Relaxed structures: P42/mnm SnO2(100) on P-4m2 Ga2AsP(100) [zincblende (110)]

3 cells of SnO2(100) on 2 of Ga2AsP(100), with [01-1] along [001]; the film is strained by −0.1% and −4.6% in the plane and +3.3% along its normal. The learned potential PET-MAD placed the film on the substrate, for up to three pairs of terminations. DFT then relaxed up to 6 Å on each side of the interface, with the rest of the substrate held and the rest of the film rigid, and the same atoms of each slab alone.

The interface (12 As, 24 Ga, 48 O, 12 P and 24 Sn atoms), relaxed in r2SCAN+rVV10:
120
Lattice="0 5.5611 0 -7.8245 0 0 0 0 56" pbc="T T F"
As -3.912 0.17 6.643
As 0 0.17 6.643
Ga -5.869 4.547 7.379
Ga -1.956 4.547 7.379
Ga -7.818 1.435 8.765
Ga -3.906 1.435 8.765
P -5.863 2.784 8.912
P -1.951 2.784 8.912
As -7.821 0.038 10.805
As -3.908 0.038 10.805
Ga -5.864 4.15 10.863
Ga -1.952 4.15 10.863
Ga -3.912 1.439 12.79
Ga 0 1.439 12.79
P -5.868 2.781 12.79
P -1.956 2.781 12.79
As -3.912 0 14.746
As 0 0 14.746
Ga -5.868 4.122 14.746
Ga -1.956 4.122 14.746
Ga -3.912 1.439 16.702
Ga 0 1.439 16.702
P -5.868 2.781 16.702
P -1.956 2.781 16.702
As -3.912 0 18.658
As 0 0 18.658
Ga -5.868 4.122 18.658
Ga -1.956 4.122 18.658
Ga -3.912 1.439 20.614
Ga 0 1.439 20.614
P -5.868 2.781 20.614
P -1.956 2.781 20.614
As -3.912 0 22.571
As 0 0 22.571
Ga -5.868 4.122 22.571
Ga -1.956 4.122 22.571
Ga -7.801 1.436 24.526
Ga -3.925 1.432 24.534
P -1.963 2.75 24.49
P -5.853 2.802 24.556
Ga -2.02 4.089 26.419
As -0.026 5.463 26.419
As -3.893 0.059 26.544
Ga -5.811 4.138 26.548
Ga -0.154 1.561 28.11
P -5.86 2.58 28.389
Ga -3.594 1.488 28.537
P -1.867 3.057 28.48
O -6.37 3.284 29.823
O -0.109 0.914 29.931
O -3.168 0.408 30.054
Sn -4.121 3.977 30.865
Sn -1.529 0.183 31.173
Sn -6.748 1.915 31.296
O -4.925 2.127 31.99
O -2.258 4.079 31.986
O -7.62 0.39 32.296
O -2.302 1.337 32.645
O -7.559 3.17 32.621
O -4.932 4.957 32.619
Sn -4.141 1.07 33.554
Sn -1.559 2.985 33.607
Sn -6.709 4.774 33.641
O -5.946 0.905 34.535
O -3.391 2.765 34.489
O -0.73 4.586 34.554
O -0.755 1.834 35.114
O -5.964 3.676 35.145
O -3.346 5.527 35.096
Sn -1.526 0.156 36.048
Sn -6.742 2.009 36.048
Sn -4.134 3.863 36.048
O -7.522 0.337 36.973
O -4.914 2.191 36.973
O -2.306 4.045 36.973
O -2.305 1.263 37.578
O -7.521 3.117 37.578
O -4.913 4.971 37.578
Sn -4.134 1.083 38.502
Sn -1.526 2.936 38.502
Sn -6.742 4.79 38.502
O -5.963 0.903 39.424
O -3.355 2.756 39.424
O -0.747 4.61 39.424
O -0.747 1.83 40.033
O -5.964 3.684 40.033
O -3.355 5.537 40.033
Sn -1.526 0.156 40.955
Sn -6.742 2.009 40.955
Sn -4.134 3.863 40.955
O -7.522 0.337 41.88
O -4.914 2.191 41.88
O -2.306 4.045 41.88
O -2.305 1.263 42.484
O -7.521 3.117 42.484
O -4.913 4.971 42.484
Sn -4.134 1.083 43.408
Sn -1.526 2.936 43.408
Sn -6.742 4.79 43.408
O -5.976 0.916 44.304
O -3.368 2.769 44.304
O -0.76 4.623 44.304
O -0.76 1.845 44.964
O -5.977 3.699 44.964
O -3.368 5.552 44.964
Sn -1.52 0.149 45.855
Sn -6.737 2.003 45.855
Sn -4.128 3.857 45.855
O -7.469 0.27 46.712
O -4.861 2.124 46.712
O -2.253 3.978 46.712
O -2.217 1.147 47.489
O -7.433 3.001 47.489
O -4.825 4.854 47.489
Sn -4.162 1.127 48.328
Sn -1.554 2.98 48.328
Sn -6.77 4.834 48.328
O -5.829 0.713 49.35
O -3.221 2.567 49.35
O -0.613 4.421 49.35

The strained slab of P42/mnm SnO2(100) alone (48 O and 24 Sn atoms), relaxed in r2SCAN+rVV10:
72
Lattice="0 5.5611 0 -7.8245 0 0 0 0 33.6" pbc="T T F"
O -0.623 1.643 7.187
O -5.839 3.496 7.187
O -3.231 5.35 7.187
Sn -1.557 0.194 8.204
Sn -6.774 2.048 8.204
Sn -4.165 3.901 8.204
O -7.436 0.212 9.045
O -4.828 2.065 9.045
O -2.22 3.919 9.045
O -2.254 1.188 9.816
O -7.47 3.042 9.816
O -4.862 4.896 9.816
Sn -4.129 1.068 10.675
Sn -1.521 2.922 10.675
Sn -6.737 4.776 10.675
O -5.977 0.909 11.568
O -3.369 2.763 11.568
O -0.76 4.617 11.568
O -0.76 1.836 12.225
O -5.976 3.69 12.226
O -3.368 5.543 12.226
Sn -1.524 0.146 13.12
Sn -6.74 2 13.12
Sn -4.132 3.854 13.12
O -7.52 0.328 14.045
O -4.912 2.182 14.045
O -2.304 4.035 14.045
O -2.303 1.254 14.65
O -7.52 3.108 14.65
O -4.912 4.961 14.65
Sn -4.132 1.073 15.574
Sn -1.524 2.927 15.574
Sn -6.74 4.781 15.574
O -5.962 0.893 16.497
O -3.354 2.747 16.497
O -0.746 4.601 16.497
O -0.746 1.821 17.105
O -5.962 3.674 17.105
O -3.354 5.528 17.105
Sn -1.524 0.146 18.027
Sn -6.74 2 18.027
Sn -4.132 3.854 18.027
O -7.52 0.328 18.952
O -4.912 2.182 18.952
O -2.304 4.035 18.952
O -2.303 1.254 19.557
O -7.52 3.108 19.557
O -4.912 4.961 19.557
Sn -4.132 1.073 20.481
Sn -1.524 2.927 20.481
Sn -6.74 4.781 20.481
O -5.974 0.906 21.377
O -3.366 2.76 21.377
O -0.758 4.614 21.377
O -0.759 1.836 22.036
O -5.975 3.689 22.036
O -3.367 5.543 22.036
Sn -1.518 0.14 22.928
Sn -6.735 1.994 22.928
Sn -4.127 3.847 22.928
O -7.468 0.261 23.784
O -4.86 2.115 23.784
O -2.251 3.968 23.784
O -2.215 1.137 24.561
O -7.431 2.991 24.561
O -4.823 4.845 24.561
Sn -4.16 1.117 25.401
Sn -1.552 2.971 25.401
Sn -6.768 4.825 25.401
O -5.828 0.704 26.422
O -3.22 2.558 26.422
O -0.611 4.411 26.422

The interface (12 As, 24 Ga, 48 O, 12 P and 24 Sn atoms), relaxed in r2SCAN+rVV10:
120
Lattice="0 5.5611 0 -7.8245 0 0 0 0 56" pbc="T T F"
P -5.868 2.947 6.714
P -1.956 2.947 6.714
Ga -3.914 1.808 7.255
Ga -0.001 1.808 7.255
Ga -5.863 4.116 8.782
Ga -1.951 4.116 8.782
As -7.82 5.553 8.825
As -3.908 5.553 8.825
Ga -7.823 1.444 10.796
Ga -3.91 1.444 10.796
P -5.867 2.796 10.782
P -1.955 2.796 10.782
As -3.912 0 12.743
As 0 0 12.743
Ga -5.868 4.122 12.743
Ga -1.956 4.122 12.743
Ga -3.912 1.439 14.699
Ga 0 1.439 14.699
P -5.868 2.781 14.699
P -1.956 2.781 14.699
As -3.912 0 16.656
As 0 0 16.656
Ga -5.868 4.122 16.656
Ga -1.956 4.122 16.656
Ga -3.912 1.439 18.612
Ga 0 1.439 18.612
P -5.868 2.781 18.612
P -1.956 2.781 18.612
As -3.912 0 20.568
As 0 0 20.568
Ga -5.868 4.122 20.568
Ga -1.956 4.122 20.568
Ga -3.912 1.439 22.524
Ga 0 1.439 22.524
P -5.868 2.781 22.524
P -1.956 2.781 22.524
As -3.894 0.038 24.53
Ga -5.843 4.136 24.456
Ga -1.965 4.129 24.471
As -0.004 5.538 24.457
P -5.9 2.707 26.336
Ga -0.049 1.4 26.408
Ga -3.862 1.501 26.528
P -1.915 2.845 26.455
Ga -6.058 4.257 28.036
As -3.878 5.31 28.293
As -7.711 0.327 28.532
Ga -1.587 4.163 28.451
O -6.061 3.522 29.821
O -4.48 0.387 29.939
O -1.26 3.038 29.909
Sn -2.305 0.916 30.88
Sn -7.485 2.689 31.047
Sn -4.893 4.454 31.245
O -0.386 1.06 31.949
O -3.043 4.637 31.918
O -5.734 2.866 32.162
O -5.676 0.101 32.621
O -3.069 1.909 32.595
O -0.42 3.85 32.561
Sn -2.257 3.589 33.493
Sn -7.518 5.505 33.545
Sn -4.861 1.751 33.595
O -1.527 5.291 34.425
O -6.699 1.56 34.495
O -4.087 3.453 34.455
O -1.483 2.495 35.043
O -4.103 0.656 35.1
O -6.718 4.362 35.062
Sn -2.269 0.831 35.992
Sn -7.485 2.684 35.992
Sn -4.877 4.538 35.992
O -0.44 1.013 36.916
O -5.657 2.866 36.916
O -3.049 4.72 36.916
O -5.656 0.085 37.521
O -3.048 1.939 37.521
O -0.44 3.792 37.521
Sn -4.877 1.758 38.445
Sn -2.269 3.612 38.445
Sn -7.485 5.465 38.445
O -6.706 1.578 39.368
O -4.098 3.432 39.368
O -1.49 5.285 39.368
O -4.098 0.652 39.976
O -1.49 2.505 39.976
O -6.707 4.359 39.976
Sn -2.269 0.831 40.898
Sn -7.485 2.684 40.898
Sn -4.877 4.538 40.898
O -0.44 1.013 41.823
O -5.657 2.866 41.823
O -3.049 4.72 41.823
O -5.656 0.085 42.428
O -3.048 1.939 42.428
O -0.44 3.792 42.428
Sn -4.877 1.758 43.352
Sn -2.269 3.612 43.352
Sn -7.485 5.465 43.352
O -6.719 1.591 44.248
O -4.111 3.445 44.248
O -1.503 5.298 44.248
O -4.111 0.666 44.907
O -1.503 2.52 44.907
O -6.72 4.374 44.907
Sn -2.263 0.825 45.799
Sn -7.479 2.678 45.799
Sn -4.871 4.532 45.799
O -0.388 0.946 46.655
O -5.604 2.799 46.655
O -2.996 4.653 46.655
O -2.96 1.822 47.432
O -0.352 3.676 47.432
O -5.568 5.53 47.432
Sn -4.905 1.802 48.272
Sn -2.297 3.656 48.272
Sn -7.513 5.509 48.272
O -6.572 1.389 49.293
O -3.964 3.242 49.293
O -1.356 5.096 49.293
